Relaxed surfaces of Cu2CdSnTe3Se (Cm)

Miller indices refer to the conventional cell with roughly a = 8.8 Å, b = 8.8 Å, c = 7.5 Å, beta = 125.4°. A slab's termination, or an adsorbate's site, needn't be the most stable one. Unless it was free, the lattice is the bulk crystal's, which may come from another functional.

A (001) slab (3 Cd, 6 Cu, 3 Se, 3 Sn and 9 Te atoms), relaxed in r2SCAN+rVV10 with the first 12 atoms held:
24
Lattice="6.1189 0 0 0.0114 6.1188 0 0 0 31.1318" pbc="T T F"
Te 3.033 0.013 11.861
Te 6.111 3.086 11.861
Cu 1.592 1.625 13.231
Cu 4.503 4.53 13.231
Te 6.042 0.077 14.452
Se 3.046 3.079 14.501
Sn 4.476 1.646 16.148
Cd 1.546 4.581 16.118
Te 3.02 0.053 17.901
Te 6.072 3.099 17.901
Cu 1.411 1.497 19.271
Cu 4.63 4.711 19.271
Te 2.729 3.396 8.172
Se 5.649 0.471 8.341
Cu 0.716 2.315 9.382
Cu 3.814 5.407 9.382
Sn 1.061 5.068 9.991
Cd 4.116 2.007 10.164
Se 6.076 0.043 20.526
Te 2.95 3.175 20.456
Cd 4.568 1.553 22.197
Sn 1.401 4.727 22.211
Te 2.901 0.111 23.899
Te 6.014 3.218 23.899
